Relaxed crystal structures

CeIrPt2Si2 (Cmmm), relaxed in PBE:
{"group": "Cmmm", "cell": {"a": 5.629, "b": 9.601, "c": 3.841}, "sites": [["Ce", "2a", 0, 0, 0], ["Si", "4i", 0, 0.3397, 0], ["Ir", "2c", 0.5, 0, 0.5], ["Pt", "4f", 0.25, 0.25, 0.5]]}

Ce2Pt8Zn9 (R-3m), relaxed in PBE:
{"group": "R-3m", "cell": {"a": 9.251, "c": 12.678}, "sites": [["Ce", "6c", 0, 0, 0.3482], ["Pt", "6c", 0, 0, 0.1074], ["Zn", "9d", 0.5, 0, 0.5], ["Zn", "18f", 0.2876, 0, 0], ["Pt", "18h", 0.5013, 0.4987, 0.1401]]}
